Relaxed structures from a DFT study of interstitial O in amorphous In-Ga-Zn oxide (In:Ga:Zn = 1:4:1)

They can include metastable forms and reference structures, such as a clean host or a free molecule. Learned potentials proposed many of the starting structures, and made any amorphous part.

A periodic cell (Ga48In12O103Zn12), relaxed in r2SCAN:
175
Lattice="12.8856 0 0 0 12.8856 0 0 0 12.8856" pbc="T T T"
O 8.113 6.687 0.011
In 1.788 3.366 0.13
O 12.2 3.02 0.233
O 9.72 4.367 0.154
O 7.364 3.322 0.266
Ga 1.902 7.87 0.252
O 4.532 12.131 0.297
Ga 6.291 0.098 0.425
O 3.952 4.084 0.428
Ga 9.033 2.526 0.594
O 5.77 8.311 0.692
O 8.399 0.726 0.773
Ga 1.767 10.793 0.892
O 5.401 1.624 1.021
O 3.583 6.688 1.011
O 2.832 9.267 1.025
Ga 11.407 11.673 0.997
O 12.345 0.371 1.199
O 12.764 10.391 1.213
Ga 10.23 6.014 1.27
O 8.18 8.917 1.302
O 0.543 7.515 1.423
Zn 6.466 9.979 1.588
Ga 7.352 7.246 1.67
O 1.563 4.596 1.843
O 10.807 7.896 1.812
O 6.837 11.798 1.765
In 3.758 0.625 1.88
Ga 4.364 8.115 1.933
O 9.876 11.232 1.867
O 2.118 1.982 1.987
O 2.079 12.201 1.997
Ga 11.67 3.244 2.059
Zn 3.556 5.073 2.099
O 10.061 2.381 2.152
O 11.574 5.072 2.179
Ga 8.525 12.425 2.185
O 8.718 6.031 2.413
Ga 0.778 0.671 2.498
Zn 0.381 5.957 2.737
Zn 9.676 9.377 2.659
O 5.898 6.809 2.768
In 12.693 9.039 2.911
O 5.016 9.538 2.867
O 12.854 2.403 3.256
Ga 1.655 3.388 3.307
O 3.503 3.997 3.755
O 8.474 0.189 3.895
O 4.253 1.197 3.861
Zn 9.775 1.687 3.949
O 6.184 3.949 3.87
O 3.048 6.944 3.943
O 11.209 10.015 3.945
O 8.746 8.341 4.044
O 1.498 9.819 4.03
Ga 9.235 6.622 4.064
O 0.239 7.405 4.174
O 0.816 0.126 4.319
Ga 4.936 2.786 4.517
O 1.13 4.789 4.489
Ga 6.079 6.621 4.55
Ga 2.041 8.214 4.844
In 4.918 10.048 4.806
O 3.589 11.665 4.811
O 9.259 3.354 4.879
Ga 7.573 3.929 4.949
Ga 1.76 11.499 4.877
O 11.065 0.816 5.029
Ga 2.994 5.378 4.991
O 10.664 6.017 4.988
O 7.783 5.907 5.173
Ga 4.793 0.135 5.372
Ga 12.775 1.515 5.381
O 6.226 8.314 5.431
O 6.145 11.636 5.403
Ga 7.889 12.162 5.386
O 6.127 1.507 5.595
Ga 12.114 7.131 5.671
Ga 10.78 10.326 5.673
O 8.901 10.637 5.713
O 11.941 3.289 5.821
O 4.845 5.916 5.794
Zn 8.071 8.907 5.759
O 1.519 2.491 5.925
Ga 10.483 4.341 5.901
O 3.598 8.884 5.923
O 4.263 3.33 6.287
Ga 0.62 4.218 6.319
O 11.224 8.587 6.409
O 1.216 7.996 6.579
O 1.386 11.199 6.672
O 7.091 3.919 6.776
O 2.316 5.156 6.754
O 8.39 0.283 6.941
O 12.493 5.825 6.888
In 10.515 0.425 6.969
O 3.801 0.626 6.998
Ga 2.949 2.273 7.051
Ga 5.366 4.605 7.126
Ga 8.172 5.897 7.121
O 11.281 11.394 7.058
Zn 6.993 1.977 7.204
In 5.1 7.786 7.159
O 12.605 0.925 7.333
O 8.65 7.737 7.362
O 9.645 4.882 7.47
In 2.396 9.631 7.527
Ga 1.827 6.642 7.7
O 6.505 6.25 7.901
Ga 10.414 8.171 7.978
Zn 0.132 11.891 8.027
O 4.115 10.816 8.073
O 0.115 3.816 8.284
O 3.425 7.419 8.317
O 6.294 9.121 8.324
O 10.357 2.042 8.411
Ga 3.418 12.455 8.455
Ga 12.194 2.236 8.597
Ga 12.051 5.391 8.74
Ga 8.05 12.809 8.762
O 2.772 2.416 8.949
O 5.143 4.369 8.928
O 9.646 9.562 8.889
O 6.316 12.29 8.895
O 11.005 6.91 9.125
Ga 7.957 8.771 9.093
O 1.733 12.638 9.149
O 7.427 1.732 9.152
O 0.852 6.268 9.226
Ga 5.594 10.599 9.239
O 2.037 9.394 9.534
In 9.278 3.046 9.842
O 12.462 10.927 9.79
O 9.403 12.436 9.861
Ga 4.003 3.385 9.955
In 6.389 5.861 9.994
O 4.155 0.024 10.191
Ga 1.72 1.28 10.18
O 11.032 4.447 10.239
Zn 3.38 8.175 10.151
Ga 5.9 0.858 10.257
O 12.737 1.578 10.255
O 7.436 10.241 10.34
O 8.126 7.462 10.393
In 10.512 10.744 10.404
O 8.254 4.771 10.487
Zn 9.79 6.263 10.502
Ga 1.621 5.689 10.737
Ga 0.961 10.211 10.726
O 4.579 10.175 10.793
O 3.187 4.721 10.89
O 4.987 7.212 10.854
O 5.191 2.439 11.017
O 6.908 0.108 11.585
O 2.544 7.04 11.619
Ga 3.778 11.695 11.585
Zn 8.895 0.149 11.724
O 9.777 1.988 11.694
O 7.273 9.804 11.731
Zn 5.526 8.834 11.804
O 2.162 1.731 11.858
O 0.576 4.82 11.896
O 0.613 8.84 11.926
O 10.183 9.197 11.86
O 1.984 11.281 11.948
O 5.936 5.056 11.964
In 11.813 1.202 12.091
Ga 11.598 4.55 12.051
O 10.854 12.154 12.139
Ga 4.198 5.865 12.182
O 10.976 6.373 12.32
Ga 8.527 8.473 12.263
Ga 7.907 4.901 12.374
Ga 5.502 3.135 12.787
In 11.795 8.258 12.874

A periodic cell (Ga48In12O103Zn12), relaxed in HSE06:
175
Lattice="12.8856 0 0 0 12.8856 0 0 0 12.8856" pbc="T T T"
O 8.1 6.693 0.004
In 1.799 3.373 0.127
O 12.185 3.019 0.219
O 9.711 4.373 0.154
O 7.361 3.328 0.269
Ga 1.899 7.879 0.253
O 4.527 12.141 0.3
Ga 6.283 0.098 0.431
O 3.96 4.09 0.416
Ga 9.027 2.532 0.601
O 5.776 8.333 0.694
O 8.405 0.733 0.781
Ga 1.773 10.804 0.893
O 5.393 1.624 1.011
O 3.598 6.696 1.005
O 2.828 9.27 1.031
Ga 11.418 11.68 1.002
O 12.356 0.376 1.194
O 12.78 10.406 1.234
Ga 10.239 6.005 1.267
O 8.184 8.914 1.306
O 0.548 7.528 1.43
Zn 6.473 9.98 1.608
Ga 7.357 7.247 1.669
O 1.574 4.598 1.829
O 10.81 7.888 1.792
O 6.852 11.8 1.753
In 3.757 0.638 1.881
Ga 4.366 8.137 1.908
O 9.89 11.245 1.878
O 2.124 1.986 1.982
Ga 11.673 3.24 2.046
O 2.088 12.216 1.989
O 10.063 2.389 2.15
Zn 3.569 5.072 2.091
O 11.582 5.066 2.168
Ga 8.532 12.43 2.185
O 8.726 6.038 2.402
Ga 0.784 0.678 2.498
Zn 0.382 5.96 2.738
Zn 9.693 9.37 2.656
O 5.911 6.816 2.77
In 12.714 9.048 2.916
O 5.019 9.528 2.883
O 12.863 2.408 3.237
Ga 1.656 3.396 3.289
O 3.499 3.998 3.754
O 8.476 0.181 3.898
O 4.26 1.19 3.857
Zn 9.763 1.696 3.949
O 6.187 3.912 3.858
O 11.221 9.994 3.949
O 3.037 6.946 3.974
O 8.747 8.335 4.041
O 1.499 9.822 4.048
Ga 9.224 6.619 4.056
O 0.234 7.416 4.182
O 0.814 0.131 4.32
Ga 4.935 2.776 4.522
O 1.13 4.78 4.479
Ga 6.071 6.647 4.553
In 4.905 10.055 4.808
O 3.582 11.667 4.828
O 9.244 3.366 4.871
Ga 7.56 3.939 4.947
Ga 2.039 8.219 4.865
Ga 1.755 11.505 4.891
O 11.061 0.839 5.037
Ga 2.987 5.372 4.988
O 10.657 6.018 4.973
O 7.771 5.912 5.165
Ga 4.788 0.134 5.378
Ga 12.773 1.521 5.39
O 6.218 8.324 5.438
O 6.141 11.633 5.391
Ga 7.885 12.158 5.386
O 6.112 1.498 5.61
Ga 12.095 7.127 5.66
Ga 10.777 10.318 5.67
O 8.902 10.637 5.699
O 11.936 3.3 5.806
O 4.854 5.918 5.793
Zn 8.07 8.908 5.751
O 1.505 2.492 5.949
Ga 10.474 4.343 5.884
O 3.607 8.898 5.939
O 4.257 3.333 6.285
Ga 0.611 4.222 6.31
O 11.219 8.581 6.413
O 1.233 8.009 6.595
O 2.304 5.161 6.742
O 1.382 11.193 6.681
O 7.079 3.915 6.765
O 12.497 5.834 6.879
O 8.395 0.264 6.951
In 10.511 0.426 6.96
O 3.791 0.63 7.005
O 11.274 11.403 7.039
Ga 2.947 2.278 7.055
Ga 5.365 4.607 7.12
Ga 8.166 5.91 7.11
Zn 7 1.977 7.206
In 5.103 7.787 7.163
O 12.582 0.929 7.34
O 9.633 4.895 7.438
O 8.648 7.743 7.357
In 2.4 9.64 7.533
Ga 1.833 6.643 7.698
O 6.508 6.25 7.902
Ga 10.409 8.165 7.979
Zn 0.126 11.893 8.028
O 4.102 10.827 8.093
O 0.085 3.812 8.271
O 3.434 7.41 8.312
O 6.29 9.117 8.332
O 10.34 2.029 8.428
Ga 3.418 12.468 8.468
Ga 12.173 2.236 8.603
Ga 12.057 5.394 8.73
Ga 8.054 12.805 8.772
O 5.144 4.377 8.921
O 9.65 9.543 8.906
O 6.326 12.277 8.914
O 2.777 2.429 8.951
O 11.005 6.898 9.112
Ga 7.956 8.759 9.095
O 7.427 1.718 9.158
O 0.864 6.248 9.221
Ga 5.589 10.596 9.24
O 1.734 12.662 9.153
O 2.033 9.387 9.531
O 12.46 10.919 9.801
In 9.281 3.032 9.866
O 9.389 12.408 9.88
Ga 4.011 3.395 9.954
In 6.395 5.855 9.99
Zn 3.375 8.157 10.144
O 4.166 0.019 10.198
Ga 1.71 1.304 10.175
O 11.028 4.442 10.239
Ga 5.904 0.852 10.265
O 12.726 1.585 10.261
O 8.118 7.432 10.369
O 7.44 10.208 10.35
In 10.516 10.735 10.408
O 8.251 4.748 10.489
Zn 9.787 6.246 10.486
Ga 1.624 5.685 10.741
Ga 0.963 10.203 10.728
O 4.59 10.173 10.799
O 3.196 4.733 10.884
O 4.984 7.196 10.856
O 5.194 2.441 11.009
O 6.906 0.116 11.598
O 2.531 7.04 11.625
Ga 3.788 11.688 11.587
Zn 8.895 0.146 11.737
O 9.775 1.986 11.701
O 7.287 9.774 11.708
O 2.16 1.763 11.843
Zn 5.54 8.815 11.791
O 0.581 4.804 11.888
O 0.603 8.847 11.94
O 10.19 9.188 11.861
O 1.996 11.266 11.948
Ga 11.602 4.547 12.043
O 5.941 5.054 11.952
In 11.805 1.202 12.093
O 10.869 12.154 12.145
Ga 4.205 5.862 12.178
O 10.984 6.362 12.321
Ga 8.539 8.474 12.285
Ga 7.905 4.902 12.372
Ga 5.506 3.134 12.778
In 11.795 8.241 12.871

A periodic cell (Ga48In12O103Zn12, charge -1, net moment 1 μB), relaxed in r2SCAN:
175
Lattice="12.8856 0 0 0 12.8856 0 0 0 12.8856" pbc="T T T"
In 1.738 3.344 0.117
O 9.736 4.44 0.143
In 11.916 8.291 0.051
Ga 1.98 7.799 0.248
O 12.184 3.129 0.3
O 7.396 3.385 0.335
O 3.886 4.069 0.388
O 4.598 12.067 0.433
Ga 6.334 0.163 0.487
Ga 9.066 2.585 0.612
O 5.817 8.415 0.669
O 8.432 0.783 0.832
Ga 1.761 10.753 0.937
O 3.627 6.719 0.982
O 2.871 9.253 1.017
Ga 11.423 11.718 1.001
O 5.383 1.655 1.071
O 12.76 10.399 1.218
O 12.322 0.426 1.267
Ga 10.318 6.039 1.311
O 8.208 9.033 1.322
O 0.629 7.543 1.478
Ga 7.345 7.325 1.583
Zn 6.425 10.076 1.583
O 1.513 4.621 1.801
O 6.886 11.855 1.829
In 3.755 0.597 1.891
O 10.873 8.017 1.89
Ga 4.379 8.17 1.889
O 9.902 11.311 1.916
O 2.119 2.004 1.992
Zn 3.487 5.105 2.01
O 2.061 12.208 1.993
Ga 11.651 3.315 2.107
O 10.039 2.475 2.199
O 8.721 6.12 2.321
Ga 8.559 12.508 2.257
O 11.53 5.12 2.386
Ga 0.784 0.699 2.499
O 5.912 6.862 2.727
Zn 9.692 9.458 2.725
Zn 0.366 6.026 2.779
In 12.649 9.07 2.941
O 5.037 9.562 2.872
O 12.846 2.459 3.289
Ga 1.611 3.445 3.296
O 3.453 4.092 3.699
O 6.236 3.75 3.805
O 4.233 1.232 3.856
O 3.002 7.116 3.941
O 8.392 0.307 3.956
Zn 9.704 1.806 3.98
Ga 9.136 6.635 4.028
O 8.647 8.36 3.967
O 1.472 9.872 3.99
O 11.209 10.086 4.017
O 0.785 0.188 4.306
O 0.189 7.494 4.263
Ga 4.783 2.887 4.394
O 1.102 4.917 4.414
Ga 6.04 6.738 4.52
O 3.509 11.657 4.678
In 4.896 10.104 4.79
Ga 1.679 11.545 4.849
O 9.214 3.456 4.918
Ga 2.948 5.526 4.914
Ga 1.986 8.325 4.906
O 11.026 0.895 4.988
Ga 7.492 3.909 5.031
O 7.684 5.912 5.134
O 10.539 6.133 5.052
Ga 12.726 1.627 5.308
Ga 4.56 0.146 5.379
O 6.194 8.395 5.446
O 6.064 11.764 5.384
Ga 7.847 12.204 5.425
O 4.78 5.896 5.626
O 8.897 10.702 5.626
Ga 11.978 7.244 5.691
Zn 8.074 8.99 5.682
Ga 10.792 10.437 5.737
O 1.455 2.653 5.779
O 11.868 3.421 5.811
O 5.922 1.479 5.861
Ga 10.39 4.445 5.974
O 3.617 9.014 6.017
O 4.248 3.247 6.238
Ga 0.564 4.36 6.245
O 11.224 8.727 6.505
O 1.183 11.173 6.581
O 2.302 5.239 6.679
O 1.277 8.132 6.661
O 3.328 0.572 6.754
O 6.951 3.821 6.789
In 10.466 0.535 6.928
O 12.469 5.94 6.858
O 8.364 0.242 6.977
Ga 2.788 2.307 7
Ga 5.296 4.681 7.028
Ga 8.094 6.107 7.097
O 12.606 1.04 7.239
In 5.121 7.92 7.216
O 8.647 7.864 7.171
O 11.204 11.505 7.155
O 9.497 5.025 7.509
Zn 6.502 2.09 7.644
In 2.391 9.864 7.559
O 6.354 6.254 7.718
Ga 1.911 6.736 7.683
Ga 10.288 8.265 8.004
O 4.092 11.093 8.037
Zn 0.156 12.039 8.014
O 0.117 3.932 8.224
O 10.312 2.193 8.272
O 3.53 7.324 8.359
Ga 12.138 2.377 8.465
Ga 3.614 12.849 8.543
O 6.256 9.175 8.557
O 4.943 1.496 8.71
Ga 12.145 5.532 8.73
O 5.139 4.319 8.83
Ga 8.106 12.773 8.787
O 2.514 2.508 8.909
O 11.013 6.987 9.075
O 9.517 9.559 9.066
O 1.813 12.706 9.107
O 0.938 6.327 9.207
O 6.502 12.068 9.162
O 7.58 1.655 9.292
Ga 5.378 10.655 9.272
Ga 7.86 8.779 9.422
O 2.17 9.409 9.544
O 8.021 6.989 9.733
Ga 4.118 3.117 9.771
O 12.566 10.907 9.769
In 9.272 2.844 9.93
In 6.331 5.703 9.905
Zn 9.586 5.885 9.857
O 9.446 12.423 9.933
Ga 1.503 1.324 10.093
O 12.53 1.545 10.067
O 11.028 4.507 10.195
Zn 3.421 8.102 10.181
Ga 5.87 0.821 10.301
In 10.629 10.792 10.43
O 4.205 12.707 10.412
O 8.173 4.53 10.507
Ga 1.736 5.512 10.607
Ga 1.05 10.186 10.736
O 3.286 4.553 10.76
O 5.01 7.111 10.834
O 4.641 10.041 10.89
O 5.155 2.4 11.153
O 7.551 9.371 11.182
O 2.557 6.88 11.607
O 6.953 0.135 11.664
O 0.607 4.651 11.694
Zn 5.799 8.671 11.686
Ga 3.837 11.529 11.743
Zn 8.956 0.178 11.787
O 9.886 1.984 11.781
O 1.508 1.58 11.915
O 0.727 8.799 11.925
Ga 11.607 4.615 12.013
O 5.958 5.036 12.005
O 10.342 9.3 11.963
O 2.013 11.235 12.01
In 12.038 1.264 12.118
Ga 4.192 5.765 12.097
O 10.97 12.21 12.142
Ga 7.95 4.954 12.362
Ga 8.693 8.657 12.43
O 11.231 6.368 12.565
Ga 5.536 3.17 12.811
O 8.113 6.82 12.76

A periodic cell (Ga48In12O103Zn12, charge -1, net moment 1 μB), relaxed in HSE06:
175
Lattice="12.8856 0 0 0 12.8856 0 0 0 12.8856" pbc="T T T"
In 1.734 3.344 0.116
O 9.729 4.439 0.139
In 11.916 8.275 0.053
O 12.172 3.125 0.285
O 7.39 3.392 0.33
Ga 1.981 7.809 0.252
O 3.881 4.08 0.37
O 4.583 12.088 0.44
Ga 6.32 0.167 0.493
Ga 9.057 2.587 0.613
O 5.827 8.425 0.666
O 8.43 0.788 0.835
Ga 1.765 10.766 0.942
O 3.633 6.734 0.976
O 2.868 9.261 1.022
Ga 11.433 11.723 1.005
O 5.371 1.661 1.068
O 12.774 10.412 1.235
O 12.335 0.429 1.264
Ga 10.317 6.019 1.304
O 8.213 9.023 1.321
O 0.634 7.552 1.481
Ga 7.352 7.32 1.582
Zn 6.445 10.069 1.606
O 1.507 4.619 1.788
O 6.894 11.855 1.813
In 3.754 0.612 1.9
O 10.889 8.02 1.883
Ga 4.387 8.19 1.863
O 9.911 11.319 1.916
O 2.123 2.008 2
Zn 3.474 5.114 1.989
O 2.069 12.223 1.992
Ga 11.648 3.307 2.093
O 10.037 2.477 2.194
O 8.732 6.125 2.316
Ga 8.561 12.507 2.25
O 11.531 5.109 2.375
Ga 0.787 0.704 2.504
O 5.926 6.869 2.726
Zn 9.707 9.451 2.722
Zn 0.355 6.031 2.778
In 12.655 9.076 2.941
O 5.046 9.551 2.882
O 12.846 2.462 3.277
Ga 1.596 3.456 3.282
O 3.436 4.106 3.686
O 6.233 3.716 3.803
O 4.254 1.237 3.865
O 8.405 0.283 3.957
Zn 9.694 1.805 3.979
Ga 9.128 6.629 4.025
O 2.983 7.123 3.967
O 8.652 8.352 3.963
O 1.462 9.88 4.008
O 11.216 10.079 4.017
O 0.782 0.193 4.31
O 0.178 7.505 4.266
Ga 4.749 2.914 4.378
O 1.097 4.912 4.41
Ga 6.03 6.749 4.518
O 3.509 11.663 4.68
In 4.887 10.11 4.786
O 9.196 3.454 4.917
Ga 2.935 5.531 4.913
Ga 1.974 8.335 4.918
Ga 1.68 11.552 4.86
O 11.023 0.918 5.001
Ga 7.478 3.91 5.028
O 10.53 6.123 5.046
O 7.673 5.912 5.123
Ga 12.724 1.632 5.32
Ga 4.567 0.142 5.38
O 6.184 8.395 5.448
O 6.068 11.756 5.372
Ga 7.855 12.185 5.426
O 4.777 5.882 5.603
O 8.899 10.686 5.622
Ga 11.96 7.234 5.68
Zn 8.071 8.976 5.675
Ga 10.789 10.425 5.733
O 1.446 2.654 5.801
O 11.861 3.432 5.809
O 5.957 1.437 5.904
Ga 10.376 4.439 5.964
O 3.632 9.032 6.03
O 4.256 3.238 6.225
Ga 0.558 4.361 6.245
O 11.213 8.714 6.5
O 1.21 11.181 6.596
O 2.293 5.249 6.671
O 1.295 8.146 6.671
O 3.353 0.582 6.761
O 6.939 3.835 6.78
In 10.468 0.529 6.926
O 12.481 5.951 6.852
O 8.383 0.201 6.987
Ga 2.798 2.311 6.998
Ga 5.283 4.686 7.013
Ga 8.073 6.105 7.085
O 11.213 11.509 7.13
O 12.589 1.044 7.247
In 5.128 7.941 7.224
O 8.643 7.855 7.168
O 9.478 5.026 7.491
In 2.404 9.868 7.567
Zn 6.502 2.133 7.694
O 6.335 6.262 7.703
Ga 1.914 6.74 7.679
Ga 10.282 8.253 7.999
Zn 0.16 12.041 8.013
O 4.088 11.099 8.061
O 0.094 3.932 8.214
O 10.303 2.166 8.296
O 3.533 7.336 8.345
Ga 12.124 2.377 8.473
O 6.259 9.182 8.566
Ga 3.615 12.857 8.554
O 4.936 1.505 8.733
Ga 12.154 5.536 8.722
O 5.151 4.315 8.818
Ga 8.103 12.769 8.798
O 2.519 2.522 8.905
O 11.007 6.97 9.057
O 9.524 9.533 9.079
O 1.815 12.734 9.108
O 0.948 6.314 9.203
O 6.496 12.077 9.173
O 7.593 1.647 9.307
Ga 5.381 10.663 9.282
Ga 7.862 8.764 9.422
O 2.166 9.413 9.544
O 8.005 6.969 9.709
Ga 4.123 3.123 9.768
Zn 9.575 5.856 9.811
O 12.559 10.901 9.787
In 9.271 2.831 9.947
In 6.322 5.7 9.898
O 9.421 12.379 9.957
Ga 1.504 1.348 10.091
O 12.534 1.565 10.079
O 11.031 4.501 10.196
Zn 3.413 8.092 10.173
Ga 5.857 0.819 10.313
In 10.63 10.779 10.442
O 4.2 12.708 10.421
O 8.174 4.519 10.501
Ga 1.738 5.516 10.614
O 3.297 4.574 10.739
Ga 1.048 10.179 10.742
O 5.008 7.108 10.829
O 4.65 10.051 10.899
O 5.15 2.406 11.155
O 7.561 9.343 11.181
O 2.553 6.885 11.613
O 6.94 0.144 11.676
O 0.615 4.646 11.696
Zn 5.8 8.668 11.681
Zn 8.946 0.176 11.793
O 9.879 1.98 11.785
Ga 3.838 11.533 11.75
O 1.508 1.6 11.911
O 0.719 8.8 11.937
Ga 11.612 4.612 12.003
O 5.959 5.038 11.989
O 10.348 9.287 11.966
O 2.018 11.222 12.014
In 12.037 1.26 12.118
Ga 4.193 5.766 12.083
O 10.988 12.21 12.146
Ga 7.949 4.951 12.35
Ga 8.699 8.646 12.434
O 11.243 6.356 12.575
Ga 5.533 3.174 12.807
O 8.114 6.813 12.762

A periodic cell (Ga48In12O103Zn12, charge -2), relaxed in r2SCAN:
175
Lattice="12.8856 0 0 0 12.8856 0 0 0 12.8856" pbc="T T T"
In 1.757 3.353 0.112
O 9.746 4.445 0.143
In 11.918 8.299 0.061
O 12.179 3.128 0.301
O 7.414 3.381 0.334
Ga 1.98 7.785 0.257
O 3.918 4.059 0.411
O 4.588 12.068 0.421
Ga 6.319 0.141 0.457
Ga 9.089 2.585 0.605
O 5.822 8.399 0.667
O 8.475 0.778 0.81
Ga 1.777 10.747 0.934
O 3.629 6.692 0.999
O 2.878 9.241 1.008
Ga 11.438 11.714 0.99
O 5.405 1.641 1.061
O 12.773 10.392 1.216
O 12.328 0.424 1.265
Ga 10.336 6.047 1.33
O 8.211 9.025 1.323
O 0.633 7.54 1.49
Ga 7.351 7.316 1.583
Zn 6.429 10.062 1.59
O 1.541 4.614 1.805
O 6.905 11.844 1.787
In 3.762 0.612 1.897
O 10.881 8.02 1.9
Ga 4.387 8.148 1.887
O 9.913 11.293 1.888
O 2.114 1.997 1.954
O 2.071 12.201 1.99
Ga 11.675 3.315 2.115
Zn 3.539 5.07 2.054
O 10.051 2.493 2.202
Ga 8.576 12.499 2.229
O 8.733 6.127 2.33
O 11.552 5.121 2.389
Ga 0.794 0.695 2.495
O 5.921 6.857 2.731
Zn 9.7 9.461 2.729
Zn 0.401 6.012 2.796
O 5.028 9.553 2.858
In 12.664 9.074 2.954
O 12.871 2.455 3.291
Ga 1.66 3.431 3.302
O 3.479 4.054 3.73
O 4.159 1.233 3.848
O 8.419 0.298 3.919
O 6.186 3.849 3.869
Zn 9.7 1.811 3.977
Ga 9.128 6.649 4.042
O 2.998 7.08 3.961
O 8.659 8.378 3.982
O 1.491 9.862 4.002
O 11.217 10.101 4.011
O 0.789 0.178 4.299
O 0.189 7.491 4.272
O 1.106 4.897 4.415
Ga 4.889 2.777 4.549
Ga 6.037 6.695 4.526
O 3.538 11.654 4.692
In 4.884 10.069 4.786
Ga 1.714 11.552 4.848
O 9.211 3.45 4.938
Ga 2.977 5.474 4.941
Ga 1.989 8.301 4.918
O 11.034 0.903 4.976
Ga 7.485 3.888 5.064
O 7.695 5.915 5.148
O 10.538 6.136 5.05
Ga 12.735 1.628 5.302
Ga 4.65 0.144 5.359
O 6.193 8.371 5.438
O 6.076 11.657 5.403
Ga 7.796 12.268 5.405
O 8.882 10.745 5.606
O 6.001 1.451 5.65
O 4.777 5.94 5.682
Ga 11.973 7.251 5.699
Zn 8.046 9.036 5.682
Ga 10.763 10.453 5.724
O 1.438 2.645 5.801
O 11.86 3.425 5.817
Ga 10.389 4.455 5.982
O 3.603 8.992 6.024
Ga 0.559 4.364 6.246
O 4.155 3.367 6.273
O 11.203 8.738 6.492
O 1.194 11.185 6.578
O 3.369 0.583 6.736
O 2.253 5.277 6.686
O 1.249 8.147 6.673
O 6.94 3.822 6.82
In 10.462 0.539 6.911
O 12.435 5.939 6.865
O 8.37 0.251 6.972
Ga 2.803 2.312 6.996
Ga 5.286 4.672 7.064
Ga 8.088 6.119 7.093
O 11.202 11.508 7.147
O 12.593 1.038 7.239
In 5.111 7.889 7.202
O 8.629 7.885 7.175
Zn 6.439 1.981 7.466
O 9.496 5.045 7.517
In 2.388 9.868 7.56
O 6.366 6.256 7.747
Ga 1.894 6.759 7.697
Ga 10.277 8.277 7.998
O 4.083 11.092 8.04
Zn 0.156 12.044 8.002
O 0.111 3.937 8.232
O 10.306 2.197 8.266
O 3.518 7.337 8.369
Ga 12.132 2.381 8.46
Ga 3.618 12.861 8.524
O 6.242 9.157 8.559
O 4.942 1.51 8.692
Ga 12.136 5.537 8.739
Ga 8.107 12.774 8.775
O 2.512 2.507 8.916
O 5.086 4.379 8.871
O 11.009 7.007 9.073
O 9.508 9.57 9.065
O 6.505 12.056 9.142
O 1.815 12.706 9.098
O 0.927 6.333 9.223
O 7.557 1.643 9.265
Ga 5.376 10.65 9.259
Ga 7.853 8.782 9.416
O 2.168 9.405 9.547
Ga 4.117 3.115 9.772
Zn 9.583 5.883 9.836
O 8.027 7.001 9.764
O 12.565 10.898 9.764
In 9.23 2.829 9.904
In 6.335 5.714 9.919
O 9.445 12.424 9.93
Ga 1.504 1.328 10.082
O 12.528 1.54 10.058
O 11.032 4.529 10.194
Zn 3.423 8.102 10.19
Ga 5.888 0.842 10.265
In 10.629 10.794 10.427
O 4.214 12.719 10.397
O 8.173 4.53 10.506
Ga 1.73 5.511 10.617
Ga 1.046 10.18 10.736
O 3.256 4.519 10.813
O 5.004 7.109 10.854
O 4.641 10.046 10.886
O 5.167 2.404 11.148
O 7.549 9.377 11.184
O 6.957 0.14 11.645
O 2.558 6.876 11.616
O 0.596 4.662 11.709
Zn 5.796 8.678 11.686
Ga 3.834 11.542 11.723
Zn 8.962 0.188 11.775
O 9.891 1.997 11.76
O 1.504 1.589 11.905
O 0.727 8.792 11.927
Ga 11.597 4.621 12.017
O 5.968 5.037 12.015
O 10.342 9.302 11.963
O 2.013 11.232 12.005
In 12.049 1.271 12.112
Ga 4.193 5.752 12.119
O 10.992 12.211 12.13
Ga 7.961 4.953 12.362
Ga 8.692 8.653 12.425
O 11.235 6.377 12.578
Ga 5.554 3.162 12.812
O 8.119 6.817 12.762
